Relaxed structures: Cu2GeS2Te

In Cu2GeS2Te, one S atom in 10 was replaced by N, P or As. All runs used one cell of 30 atoms, in which the atoms and the lattice relaxed.

Cu2GeS2Te (Imm2), relaxed in PBEsol:
{"group": "Imm2", "cell": {"a": 3.902, "b": 11.385, "c": 5.497}, "sites": [["Cu", "4d", 0, 0.185, 0.0006], ["Ge", "2b", 0, 0.5, 0.9115], ["S", "4d", 0, 0.3269, 0.7113], ["Te", "2a", 0, 0, 0.73]]}

N substituting for S in Cu2GeS2Te (Imm2), 1 in 10, relaxed in r2SCAN:
30
Lattice="5.8111 -5.6878 2.7701 -5.8116 -5.6771 -2.7467 7.7471 0.0116 -5.514" pbc="T T T"
Te 3.823 -5.655 -7.029
Cu 3.879 -7.768 -5.532
Cu 3.834 -3.527 -5.491
S 5.843 -3.699 -4.391
S 9.64 -3.712 -4.387
S 1.909 -7.634 -4.335
S 5.838 -7.616 -4.338
S 9.768 -7.61 -4.345
S 1.918 -3.683 -4.244
Ge 5.832 -5.639 -3.256
Ge -1.949 -5.684 -3.204
Ge 1.942 -5.687 -3.22
Ge 9.68 -5.654 -3.249
Cu 5.748 -2.08 -2.786
Cu 1.966 -9.281 -2.742
Cu 5.818 -9.239 -2.738
Cu 1.615 -2.142 -2.515
S 0.001 -9.515 -1.57
S 3.788 -1.941 -1.589
S 3.9 -9.385 -1.486
Te 3.907 -5.751 -1.501
Te 0.006 -5.665 -1.477
Te 7.748 -5.739 -1.487
Te 11.635 -5.659 -1.533
N -0.007 -1.816 -1.484
Cu -0.001 -3.321 -0.227
Cu 0.055 -7.842 -0.017
Cu 3.881 -3.603 -0.029
Cu 4.188 -7.845 0.246
Ge 5.806 -5.917 2.158

N substituting for S in Cu2GeS2Te (Imm2), 1 in 10, relaxed in PBEsol:
30
Lattice="5.7601 -5.6453 2.746 -5.7616 -5.6345 -2.7203 7.6787 0.0134 -5.4611" pbc="T T T"
Te 3.783 -5.604 -6.936
Cu 3.844 -7.709 -5.474
Cu 3.797 -3.492 -5.43
S 5.797 -3.638 -4.371
S 9.55 -3.648 -4.363
S 1.89 -7.613 -4.306
S 5.785 -7.585 -4.305
S 9.678 -7.576 -4.312
S 1.901 -3.621 -4.205
Ge -1.93 -5.643 -3.179
Ge 1.925 -5.648 -3.198
Ge 5.782 -5.59 -3.231
Ge 9.59 -5.602 -3.224
Cu 5.701 -2.065 -2.761
Cu 1.951 -9.216 -2.713
Cu 5.767 -9.159 -2.696
Cu 1.629 -2.121 -2.477
S -0.001 -9.419 -1.564
S 3.758 -1.959 -1.586
S 3.863 -9.283 -1.475
Te 3.872 -5.727 -1.459
Te 11.533 -5.607 -1.492
N -0.009 -1.822 -1.491
Te 7.679 -5.712 -1.44
Te 0.007 -5.621 -1.436
Cu -0.001 -3.301 -0.232
Cu 0.052 -7.782 -0.014
Cu 3.843 -3.587 -0.031
Cu 4.127 -7.783 0.25
Ge 5.754 -5.873 2.136

P substituting for S in Cu2GeS2Te (Imm2), 1 in 10, relaxed in r2SCAN:
30
Lattice="5.8757 -5.75 2.779 -5.8731 -5.7509 -2.7864 7.8263 -0.0053 -5.5522" pbc="T T T"
Te 3.892 -5.731 -7.089
Cu 3.914 -7.864 -5.591
Cu 3.928 -3.613 -5.559
Cu 7.826 -7.877 -5.526
S 1.963 -7.71 -4.37
S 5.859 -7.707 -4.357
S 9.785 -7.699 -4.35
S 1.96 -3.79 -4.388
S 5.883 -3.793 -4.351
S 9.786 -3.787 -4.368
Ge -1.975 -5.758 -3.259
Ge 1.96 -5.744 -3.267
Ge 5.867 -5.755 -3.239
Ge 9.811 -5.734 -3.239
Cu 1.93 -9.37 -2.79
Cu 5.862 -9.375 -2.788
Cu 1.94 -2.143 -2.775
Cu 5.877 -2.119 -2.788
S 3.897 -9.557 -1.604
S -0.002 -9.517 -1.557
P -0.006 -2.048 -1.649
S 3.919 -1.969 -1.589
Te -0.004 -5.762 -1.532
Te 3.899 -5.764 -1.5
Te 7.836 -5.764 -1.506
Te 11.775 -5.74 -1.518
Cu 3.931 -7.897 0.002
Cu 0.006 -3.579 -0.015
Cu 3.936 -3.615 0.003
Ge 5.879 -5.817 2.211

P substituting for S in Cu2GeS2Te (Imm2), 1 in 10, relaxed in PBEsol:
30
Lattice="5.831 -5.7079 2.7531 -5.8281 -5.709 -2.7616 7.7643 -0.0061 -5.497" pbc="T T T"
Te 3.854 -5.688 -6.999
Cu 3.881 -7.807 -5.532
Cu 7.759 -7.815 -5.468
Cu 3.898 -3.585 -5.5
S 1.943 -3.734 -4.362
S 1.948 -7.683 -4.337
S 5.808 -7.678 -4.328
S 9.703 -7.669 -4.318
S 5.835 -3.735 -4.321
S 9.71 -3.727 -4.338
Ge -1.96 -5.719 -3.233
Ge 1.948 -5.7 -3.239
Ge 5.82 -5.713 -3.211
Ge 9.735 -5.689 -3.209
Cu 1.914 -9.301 -2.758
Cu 5.817 -9.304 -2.758
Cu 1.947 -2.133 -2.752
Cu 5.838 -2.107 -2.754
P -0.007 -2.06 -1.656
S 3.867 -9.462 -1.603
S -0.003 -9.42 -1.552
S 3.895 -1.985 -1.585
Te -0.005 -5.712 -1.492
Te 3.869 -5.724 -1.455
Te 7.774 -5.722 -1.463
Te 11.691 -5.7 -1.479
Cu 3.88 -7.847 -0.003
Cu 0.005 -3.564 -0.006
Cu 3.905 -3.589 0.008
Ge 5.835 -5.778 2.179

P substituting for S in Cu2GeS2Te (Imm2), 1 in 10, relaxed in HSE06:
30
Lattice="5.9049 -5.7641 2.8067 -5.8999 -5.7646 -2.8187 7.8636 -0.0092 -5.612" pbc="T T T"
Te 3.908 -5.749 -7.207
Cu 3.938 -7.882 -5.653
Cu 7.878 -7.894 -5.583
Cu 3.949 -3.63 -5.62
S 1.969 -7.698 -4.408
S 5.895 -7.692 -4.393
S 9.85 -7.686 -4.382
S 1.972 -3.843 -4.422
S 5.913 -3.839 -4.384
S 9.835 -3.838 -4.399
Ge -1.989 -5.774 -3.29
Ge 1.965 -5.768 -3.298
Ge 5.898 -5.771 -3.271
Ge 9.861 -5.754 -3.265
Cu 1.938 -9.397 -2.824
Cu 5.893 -9.403 -2.819
Cu 1.95 -2.162 -2.811
Cu 5.895 -2.121 -2.819
P -0.008 -2.029 -1.651
S 0.001 -9.561 -1.561
S 3.919 -9.617 -1.612
Te -0.007 -5.773 -1.592
Te 3.919 -5.775 -1.564
Te 7.871 -5.785 -1.562
Te 11.832 -5.755 -1.573
S 3.924 -1.942 -1.59
Cu 3.952 -7.919 -0.011
Cu 0.01 -3.575 -0.005
Cu 3.961 -3.622 0.009
Ge 5.906 -5.821 2.234

As substituting for S in Cu2GeS2Te (Imm2), 1 in 10, relaxed in r2SCAN:
30
Lattice="5.8948 -5.7641 2.783 -5.8925 -5.7683 -2.7967 7.8506 -0.0081 -5.5636" pbc="T T T"
Te 3.911 -5.745 -7.107
Cu 3.925 -7.882 -5.605
Cu 3.95 -3.63 -5.576
Cu 7.836 -7.873 -5.529
Cu 7.857 -3.664 -5.496
S 1.976 -7.729 -4.38
S 5.868 -7.725 -4.363
S 9.795 -7.717 -4.351
S 1.969 -3.817 -4.428
S 9.831 -3.801 -4.364
S 5.892 -3.815 -4.341
Ge -1.984 -5.779 -3.275
Ge 1.968 -5.759 -3.281
Ge 5.879 -5.782 -3.232
Ge 9.848 -5.75 -3.234
Cu 2.05 -2.157 -2.854
Cu 1.921 -9.39 -2.801
Cu 5.875 -9.406 -2.805
Cu 5.913 -2.128 -2.788
As -0.006 -2.092 -1.686
S 3.899 -9.6 -1.634
S -0.004 -9.506 -1.554
S 3.955 -1.979 -1.59
Te -0.007 -5.769 -1.548
Te 3.899 -5.771 -1.498
Te 7.861 -5.771 -1.507
Te 11.819 -5.759 -1.515
Cu 3.839 -7.924 -0.069
Cu 3.954 -3.619 0.01
Ge 5.902 -5.782 2.224

As substituting for S in Cu2GeS2Te (Imm2), 1 in 10, relaxed in PBEsol:
30
Lattice="5.8484 -5.722 2.7566 -5.8467 -5.7276 -2.7719 7.7887 -0.0085 -5.5115" pbc="T T T"
Te 3.873 -5.701 -7.021
Cu 3.891 -7.823 -5.552
Cu 7.768 -7.808 -5.474
Cu 3.92 -3.601 -5.519
Cu 7.793 -3.647 -5.431
S 1.95 -3.763 -4.408
S 1.964 -7.702 -4.348
S 5.815 -7.696 -4.338
S 9.71 -7.685 -4.32
S 5.842 -3.759 -4.311
S 9.756 -3.74 -4.337
Ge -1.97 -5.743 -3.25
Ge 1.958 -5.715 -3.254
Ge 5.83 -5.743 -3.204
Ge 9.771 -5.704 -3.206
Cu 1.904 -9.319 -2.769
Cu 5.827 -9.338 -2.782
Cu 2.054 -2.15 -2.836
Cu 5.875 -2.116 -2.756
As -0.005 -2.107 -1.694
S 3.868 -9.51 -1.637
S 3.932 -1.997 -1.588
S -0.006 -9.405 -1.549
Te -0.007 -5.717 -1.508
Te 3.869 -5.732 -1.451
Te 7.798 -5.727 -1.465
Te 11.735 -5.721 -1.479
Cu 3.788 -7.88 -0.075
Cu 3.923 -3.593 0.014
Ge 5.856 -5.741 2.188

As substituting for S in Cu2GeS2Te (Imm2), 1 in 10, relaxed in HSE06:
30
Lattice="5.9224 -5.7789 2.8135 -5.9185 -5.7826 -2.8296 7.8855 -0.0104 -5.625" pbc="T T T"
Te 3.922 -5.761 -7.227
Cu 3.948 -7.898 -5.666
Cu 7.889 -7.888 -5.581
Cu 3.972 -3.647 -5.637
Cu 7.897 -3.659 -5.548
S 1.979 -3.873 -4.464
S 1.981 -7.717 -4.417
S 5.903 -7.709 -4.397
S 9.86 -7.702 -4.377
S 5.921 -3.86 -4.372
S 9.877 -3.851 -4.393
Ge -2 -5.794 -3.305
Ge 1.97 -5.783 -3.311
Ge 5.907 -5.797 -3.264
Ge 9.896 -5.766 -3.259
Cu 2.064 -2.175 -2.899
Cu 1.926 -9.417 -2.833
Cu 5.902 -9.435 -2.836
Cu 5.927 -2.127 -2.816
As -0.008 -2.081 -1.695
S 3.917 -9.664 -1.643
S -0.002 -9.549 -1.554
Te -0.011 -5.781 -1.609
Te 3.916 -5.781 -1.563
Te 7.893 -5.791 -1.562
Te 11.873 -5.773 -1.569
S 3.955 -1.951 -1.587
Cu 3.855 -7.947 -0.085
Cu 3.979 -3.627 0.02
Ge 5.925 -5.792 2.245
